Relaxed surfaces of AgMgVO4 (Pnma)

Miller indices refer to the conventional cell with roughly a = 9.6 Å, b = 6.8 Å, c = 5.4 Å. A slab's termination, or an adsorbate's site, needn't be the most stable one. Unless it was free, the lattice is the bulk crystal's, which may come from another functional.

A (110) slab with OH added as an adsorbate (8 Ag, 1 H, 8 Mg, 33 O and 8 V atoms, net moment 1 μB), relaxed in r2SCAN with the first 14 atoms held:
58
Lattice="5.3155 0 0 0 11.5523 0 0 0 26.3967" pbc="T T F"
O 4.864 1.048 5.945
O 1.2 5.163 7.277
Ag 2.687 7.319 7.304
V 5.292 1.503 7.417
O 1.591 2.135 7.444
O 0.311 7.861 7.47
Mg 2.601 3.828 7.928
O 4.262 2.766 8.009
V 0.22 6.233 8.136
Ag 2.758 0.401 8.168
O 3.906 5.645 8.329
Mg 5.216 9.589 8.335
O 5.028 0.007 8.5
O 3.298 9.116 8.645
O 0.958 6.343 9.675
Ag 5.235 3.685 9.834
O 2.304 3.804 10.005
O 0.985 9.716 10.037
V 2.655 9.255 10.221
O 1.672 1.088 10.278
Mg 5.242 0.09 10.588
Mg 2.527 5.734 10.744
O 3.558 10.481 10.926
V 2.48 2.358 11.008
Ag 5.228 7.775 11.107
O 2.933 7.779 11.155
O 4.145 1.88 11.313
O 4.329 5.12 11.465
O 1.642 2.637 12.451
O 1.514 5.829 12.614
O 0.267 11.506 12.687
Ag 2.627 11.45 12.821
V 5.156 5.372 12.915
O 0.985 8.8 12.867
Mg 5.162 1.963 13.177
Mg 2.624 7.677 13.308
V 0.135 10.025 13.643
O 4.358 6.645 13.663
O 4.919 3.914 13.891
O 3.796 9.536 13.944
Ag 2.536 4.037 14.089
O 3.558 1.402 14.263
O 0.978 10.255 15.086
O 2.236 7.669 15.354
O 1.108 2.057 15.6
V 2.785 1.536 15.793
Mg 2.83 9.626 15.754
Mg 5.203 3.798 15.932
O 1.441 5.05 15.852
Ag 0.037 7.225 15.933
O 4.145 5.536 16.44
V 2.55 6.254 16.449
Ag 5.259 0.137 16.501
O 2.936 11.529 16.536
O 3.695 2.678 16.621
O 4.403 8.983 16.848
H 4.245 8.747 17.769
O 2.129 6.738 17.918

A (110) slab (8 Ag, 8 Mg, 32 O and 8 V atoms), relaxed in r2SCAN with the first 14 atoms held:
56
Lattice="5.3155 0 0 0 11.5523 0 0 0 26.3967" pbc="T T F"
O 4.864 1.048 5.945
O 1.2 5.163 7.277
Ag 2.687 7.319 7.304
V 5.292 1.503 7.417
O 1.591 2.135 7.444
O 0.311 7.861 7.47
Mg 2.601 3.828 7.928
O 4.262 2.766 8.009
V 0.22 6.233 8.136
Ag 2.758 0.401 8.168
O 3.906 5.645 8.329
Mg 5.216 9.589 8.335
O 5.028 0.007 8.5
O 3.298 9.116 8.645
O 0.958 6.349 9.675
Ag 5.247 3.685 9.822
O 2.306 3.802 9.999
O 0.981 9.717 10.053
V 2.656 9.261 10.221
O 1.672 1.082 10.287
Mg 5.238 0.089 10.583
Mg 2.53 5.736 10.742
O 3.562 10.486 10.925
V 2.492 2.358 10.999
Ag 5.228 7.777 11.124
O 2.918 7.794 11.165
O 4.158 1.869 11.303
O 4.328 5.088 11.454
O 1.664 2.635 12.446
O 1.508 5.856 12.596
O 0.257 11.488 12.735
Ag 2.569 11.502 12.781
V 5.157 5.368 12.901
O 0.91 8.796 12.974
Mg 5.175 1.993 13.149
Mg 2.585 7.636 13.321
O 4.339 6.645 13.613
V 0 10.018 13.678
O 3.641 9.561 13.845
O 4.969 3.923 13.901
Ag 2.594 4.038 14.072
O 3.609 1.385 14.228
O 0.642 10.161 15.253
O 2.38 7.721 15.404
O 1.25 2.09 15.601
Mg 2.562 9.691 15.567
Ag 0.106 7.321 15.746
V 2.881 1.497 15.773
O 1.608 4.968 15.88
Mg 5.274 3.891 15.972
O 2.972 11.417 16.432
O 4.254 5.582 16.461
V 2.643 6.221 16.483
Ag 0.031 0.403 16.595
O 3.862 2.562 16.629
O 2.209 6.67 17.956

A (110) slab with O added as an adsorbate (8 Ag, 8 Mg, 33 O and 8 V atoms, net moment 2 μB), relaxed in r2SCAN with the first 14 atoms held:
57
Lattice="5.3155 0 0 0 11.5523 0 0 0 26.3967" pbc="T T F"
O 4.864 1.048 5.945
O 1.2 5.163 7.277
Ag 2.687 7.319 7.304
V 5.292 1.503 7.417
O 1.591 2.135 7.444
O 0.311 7.861 7.47
Mg 2.601 3.828 7.928
O 4.262 2.766 8.009
V 0.22 6.233 8.136
Ag 2.758 0.401 8.168
O 3.906 5.645 8.329
Mg 5.216 9.589 8.335
O 5.028 0.007 8.5
O 3.298 9.116 8.645
O 0.959 6.344 9.676
Ag 5.237 3.69 9.83
O 2.305 3.807 10.009
O 0.985 9.716 10.042
V 2.657 9.258 10.221
O 1.668 1.091 10.284
Mg 5.241 0.092 10.582
Mg 2.527 5.737 10.747
O 3.559 10.485 10.925
V 2.479 2.361 11.009
Ag 5.228 7.773 11.108
O 2.933 7.784 11.16
O 4.144 1.879 11.314
O 4.327 5.117 11.473
O 1.648 2.64 12.457
O 1.514 5.838 12.619
O 0.271 11.501 12.691
Ag 2.615 11.47 12.814
V 5.156 5.373 12.922
O 0.97 8.791 12.888
Mg 5.16 1.974 13.157
Mg 2.624 7.673 13.308
V 0.115 10.023 13.644
O 4.354 6.64 13.671
O 4.933 3.913 13.901
O 3.764 9.55 13.898
Ag 2.555 4.051 14.088
O 3.577 1.399 14.265
O 0.938 10.239 15.112
O 2.272 7.683 15.39
O 1.153 2.068 15.628
Mg 2.829 9.635 15.722
V 2.819 1.527 15.802
O 1.442 5.091 15.849
Mg 5.239 3.79 15.945
Ag 0.112 7.188 15.979
Ag 5.29 0.155 16.541
O 4.177 5.514 16.465
V 2.601 6.246 16.479
O 2.966 11.504 16.524
O 3.746 2.648 16.637
O 4.574 8.968 16.663
O 2.184 6.716 17.947

A (110) slab with O added as an adsorbate (8 Ag, 8 Mg, 33 O and 8 V atoms), relaxed in r2SCAN with the first 14 atoms held:
57
Lattice="5.3155 0 0 0 11.5523 0 0 0 26.3967" pbc="T T F"
O 4.864 1.048 5.945
O 1.2 5.163 7.277
Ag 2.687 7.319 7.304
V 5.292 1.503 7.417
O 1.591 2.135 7.444
O 0.311 7.861 7.47
Mg 2.601 3.828 7.928
O 4.262 2.766 8.009
V 0.22 6.233 8.136
Ag 2.758 0.401 8.168
O 3.906 5.645 8.329
Mg 5.216 9.589 8.335
O 5.028 0.007 8.5
O 3.298 9.116 8.645
O 0.964 6.344 9.671
Ag 5.252 3.667 9.823
O 2.312 3.79 10.015
O 0.987 9.723 10.046
V 2.659 9.262 10.22
O 1.679 1.081 10.301
Mg 5.249 0.087 10.593
Mg 2.544 5.732 10.723
O 3.571 10.483 10.926
V 2.494 2.351 11.025
O 2.926 7.786 11.149
Ag 5.229 7.777 11.1
O 4.155 1.861 11.345
O 4.339 5.085 11.436
O 1.67 2.618 12.481
O 1.521 5.838 12.581
O 0.283 11.501 12.725
Ag 2.599 11.477 12.804
V 5.165 5.364 12.883
O 0.947 8.795 12.909
Mg 5.173 1.971 13.2
Mg 2.605 7.641 13.288
O 4.359 6.65 13.583
V 0.068 10.015 13.661
O 4.935 3.923 13.897
O 3.71 9.557 13.869
Ag 2.593 4.09 14.038
O 3.631 1.281 14.357
O 0.789 10.162 15.185
O 2.382 7.687 15.343
O 1.214 2.22 15.565
Mg 2.658 9.615 15.612
Ag 0.105 7.401 15.745
V 2.826 1.673 15.81
O 1.631 4.976 15.865
Mg 5.262 3.985 15.963
O 4.274 5.658 16.466
V 2.643 6.247 16.468
O 3.84 2.701 16.642
Ag 0.119 0.438 16.707
O 2.481 0.154 16.771
O 3.61 10.772 16.896
O 2.177 6.726 17.92

A (110) slab with O added as an adsorbate (8 Ag, 8 Mg, 33 O and 8 V atoms), relaxed in r2SCAN with the first 14 atoms held:
57
Lattice="5.3155 0 0 0 11.5523 0 0 0 26.3967" pbc="T T F"
O 4.864 1.048 5.945
O 1.2 5.163 7.277
Ag 2.687 7.319 7.304
V 5.292 1.503 7.417
O 1.591 2.135 7.444
O 0.311 7.861 7.47
Mg 2.601 3.828 7.928
O 4.262 2.766 8.009
V 0.22 6.233 8.136
Ag 2.758 0.401 8.168
O 3.906 5.645 8.329
Mg 5.216 9.589 8.335
O 5.028 0.007 8.5
O 3.298 9.116 8.645
O 0.961 6.347 9.673
Ag 5.237 3.682 9.824
O 2.305 3.803 10.001
O 0.987 9.708 10.04
V 2.661 9.249 10.221
O 1.656 1.092 10.268
Mg 5.236 0.096 10.575
Mg 2.559 5.732 10.716
O 3.568 10.482 10.92
V 2.451 2.363 11.01
O 2.96 7.769 11.135
Ag 5.256 7.786 11.141
O 4.109 1.878 11.34
O 4.348 5.07 11.468
O 1.584 2.644 12.439
O 1.545 5.84 12.584
O 0.289 11.536 12.686
Ag 2.682 11.481 12.785
V 5.184 5.375 12.907
O 1.093 8.862 12.863
Mg 5.103 2.002 13.191
Mg 2.611 7.574 13.302
O 4.394 6.664 13.581
V 0.251 10.078 13.648
O 3.936 9.623 13.933
O 4.951 3.944 13.95
Ag 2.564 4.017 14.018
O 3.492 1.422 14.286
O 1.208 10.392 15.078
O 2.408 7.679 15.341
Mg 2.935 9.6 15.709
V 2.766 1.597 15.846
O 1.014 1.776 15.801
O 1.591 4.986 15.827
Mg 5.126 4.077 15.988
V 2.537 6.289 16.426
Ag 5.222 11.357 16.422
O 3.576 2.899 16.511
O 4.201 5.815 16.635
O 3.159 0.131 16.704
O 4.512 9.483 16.836
Ag 0.045 7.682 17.205
O 1.889 6.776 17.877

A (110) slab with O added as an adsorbate (8 Ag, 8 Mg, 33 O and 8 V atoms, net moment 2 μB), relaxed in r2SCAN with the first 14 atoms held:
57
Lattice="5.3155 0 0 0 11.5523 0 0 0 26.3967" pbc="T T F"
O 4.864 1.048 5.945
O 1.2 5.163 7.277
Ag 2.687 7.319 7.304
V 5.292 1.503 7.417
O 1.591 2.135 7.444
O 0.311 7.861 7.47
Mg 2.601 3.828 7.928
O 4.262 2.766 8.009
V 0.22 6.233 8.136
Ag 2.758 0.401 8.168
O 3.906 5.645 8.329
Mg 5.216 9.589 8.335
O 5.028 0.007 8.5
O 3.298 9.116 8.645
O 0.959 6.341 9.675
Ag 5.22 3.7 9.838
O 2.297 3.811 10.006
O 0.984 9.711 10.037
V 2.655 9.252 10.221
O 1.659 1.095 10.267
Mg 5.233 0.099 10.575
Mg 2.527 5.736 10.758
O 3.556 10.485 10.923
V 2.458 2.364 11.007
Ag 5.228 7.768 11.113
O 2.94 7.779 11.153
O 4.122 1.885 11.321
O 4.329 5.113 11.491
O 1.608 2.635 12.445
O 1.517 5.851 12.621
O 0.265 11.522 12.667
O 1.022 8.819 12.842
Ag 2.647 11.471 12.796
V 5.16 5.384 12.942
Mg 5.118 1.987 13.179
Mg 2.613 7.636 13.335
V 0.181 10.046 13.612
O 4.365 6.659 13.665
O 4.937 3.923 13.928
O 3.856 9.571 13.939
Ag 2.549 4.01 14.063
O 3.508 1.414 14.273
O 1.098 10.305 15.032
O 2.315 7.71 15.404
O 1.04 1.938 15.724
Mg 2.892 9.655 15.738
V 2.762 1.554 15.824
O 1.554 4.981 15.837
Mg 5.21 3.879 15.98
Ag 0.108 7.513 16.237
O 4.237 5.644 16.493
V 2.603 6.218 16.452
Ag 5.26 11.487 16.488
O 3 0.005 16.59
O 3.649 2.739 16.591
O 4.639 9.387 16.822
O 2.091 6.679 17.905

A (110) slab with O2H added as an adsorbate (8 Ag, 1 H, 8 Mg, 34 O and 8 V atoms, net moment 1 μB), relaxed in r2SCAN with the first 14 atoms held:
59
Lattice="5.3155 0 0 0 11.5523 0 0 0 26.3967" pbc="T T F"
O 4.864 1.048 5.945
O 1.2 5.163 7.277
Ag 2.687 7.319 7.304
V 5.292 1.503 7.417
O 1.591 2.135 7.444
O 0.311 7.861 7.47
Mg 2.601 3.828 7.928
O 4.262 2.766 8.009
V 0.22 6.233 8.136
Ag 2.758 0.401 8.168
O 3.906 5.645 8.329
Mg 5.216 9.589 8.335
O 5.028 0.007 8.5
O 3.298 9.116 8.645
O 0.961 6.342 9.673
Ag 5.253 3.65 9.837
O 2.315 3.79 10.001
O 0.987 9.722 10.045
V 2.656 9.259 10.219
O 1.682 1.07 10.305
Mg 5.236 0.104 10.601
Mg 2.537 5.723 10.716
O 3.574 10.47 10.937
V 2.496 2.351 11.018
O 2.918 7.779 11.147
Ag 5.22 7.779 11.082
O 4.157 1.867 11.337
O 4.335 5.107 11.434
O 1.648 2.654 12.448
O 1.522 5.83 12.595
Ag 2.594 11.44 12.798
O 0.257 11.478 12.759
V 5.154 5.38 12.882
O 0.929 8.782 12.896
Mg 5.223 1.961 13.267
Mg 2.591 7.644 13.265
O 4.355 6.668 13.592
V 0.056 9.986 13.677
O 4.913 3.948 13.888
O 3.703 9.511 13.95
Ag 2.534 4.093 14.064
O 3.539 1.398 14.212
O 0.805 10.112 15.193
O 2.264 7.56 15.314
O 1.043 2.05 15.427
V 2.721 1.538 15.704
Ag 5.265 7.532 15.743
Mg 2.69 9.611 15.739
Mg 5.155 3.807 15.912
O 1.483 4.931 16.048
O 4.111 5.596 16.319
V 2.536 6.193 16.43
O 2.827 11.524 16.43
Ag 5.19 0.217 16.534
O 3.635 2.662 16.564
O 4.161 9.155 17.125
O 2.233 6.855 17.996
H 2.888 7.605 18.274
O 3.937 8.711 18.36

A (110) slab with O2H added as an adsorbate (8 Ag, 1 H, 8 Mg, 34 O and 8 V atoms, net moment 1 μB), relaxed in r2SCAN with the first 14 atoms held:
59
Lattice="5.3155 0 0 0 11.5523 0 0 0 26.3967" pbc="T T F"
O 4.864 1.048 5.945
O 1.2 5.163 7.277
Ag 2.687 7.319 7.304
V 5.292 1.503 7.417
O 1.591 2.135 7.444
O 0.311 7.861 7.47
Mg 2.601 3.828 7.928
O 4.262 2.766 8.009
V 0.22 6.233 8.136
Ag 2.758 0.401 8.168
O 3.906 5.645 8.329
Mg 5.216 9.589 8.335
O 5.028 0.007 8.5
O 3.298 9.116 8.645
O 0.962 6.348 9.672
Ag 5.25 3.655 9.839
O 2.316 3.791 10.001
O 0.984 9.719 10.049
V 2.656 9.259 10.22
O 1.683 1.061 10.287
Mg 5.237 0.097 10.601
Mg 2.537 5.732 10.715
O 3.569 10.472 10.938
V 2.496 2.34 11.002
Ag 5.223 7.786 11.089
O 2.92 7.787 11.158
O 4.156 1.86 11.327
O 4.338 5.132 11.429
O 1.635 2.63 12.427
O 1.525 5.84 12.597
Ag 2.591 11.421 12.813
O 0.251 11.463 12.762
V 5.157 5.391 12.88
O 0.925 8.767 12.923
Mg 5.22 1.948 13.256
Mg 2.606 7.663 13.294
O 4.358 6.665 13.618
V 0.054 9.978 13.697
O 4.918 3.944 13.861
Ag 2.562 4.076 13.971
O 3.701 9.505 13.978
O 3.528 1.414 14.197
O 0.823 10.12 15.201
O 1.015 2.049 15.407
O 2.287 7.52 15.374
V 2.707 1.573 15.688
Ag 5.28 7.516 15.787
Mg 2.696 9.654 15.823
Mg 5.154 3.788 15.875
O 1.516 4.882 15.927
O 4.124 5.571 16.344
O 2.837 0.037 16.442
V 2.531 6.118 16.421
Ag 5.18 0.232 16.489
O 3.608 2.709 16.543
O 4.286 9.187 17.076
O 3.122 9.021 17.739
O 2.072 6.548 18.068
H 2.536 7.334 18.416

A (110) slab with O2H added as an adsorbate (8 Ag, 1 H, 8 Mg, 34 O and 8 V atoms, net moment 1 μB), relaxed in r2SCAN with the first 14 atoms held:
59
Lattice="5.3155 0 0 0 11.5523 0 0 0 26.3967" pbc="T T F"
O 4.864 1.048 5.945
O 1.2 5.163 7.277
Ag 2.687 7.319 7.304
V 5.292 1.503 7.417
O 1.591 2.135 7.444
O 0.311 7.861 7.47
Mg 2.601 3.828 7.928
O 4.262 2.766 8.009
V 0.22 6.233 8.136
Ag 2.758 0.401 8.168
O 3.906 5.645 8.329
Mg 5.216 9.589 8.335
O 5.028 0.007 8.5
O 3.298 9.116 8.645
O 0.958 6.354 9.673
Ag 5.252 3.686 9.81
O 2.305 3.797 10.005
O 0.985 9.72 10.049
V 2.66 9.259 10.222
O 1.673 1.085 10.287
Mg 5.252 0.072 10.588
Mg 2.546 5.742 10.722
O 3.569 10.483 10.927
V 2.489 2.355 11.005
Ag 5.244 7.792 11.148
O 2.93 7.791 11.156
O 4.153 1.866 11.308
O 4.338 5.081 11.434
O 1.674 2.622 12.466
O 1.523 5.845 12.574
O 0.282 11.522 12.722
Ag 2.608 11.453 12.801
V 5.162 5.374 12.883
O 0.973 8.826 12.955
Mg 5.166 1.998 13.116
Mg 2.582 7.612 13.329
O 4.358 6.645 13.563
V 0.111 10.057 13.706
O 4.931 3.914 13.895
Ag 2.587 4.109 14.008
O 3.759 9.637 13.962
O 3.636 1.354 14.309
O 0.879 10.292 15.2
O 2.453 7.649 15.357
O 1.28 2.196 15.626
Mg 2.717 9.574 15.701
V 2.887 1.615 15.798
O 1.58 5.001 15.821
Mg 5.226 4.007 15.921
V 2.583 6.25 16.439
O 4.173 5.585 16.57
O 2.798 11.51 16.627
Ag 0.261 0.414 16.686
O 3.9 2.606 16.662
O 4.15 9.289 17.25
H 3.409 11.284 17.395
Ag 5.293 7.372 17.458
O 2.037 6.752 17.921
O 4.562 10.343 17.97
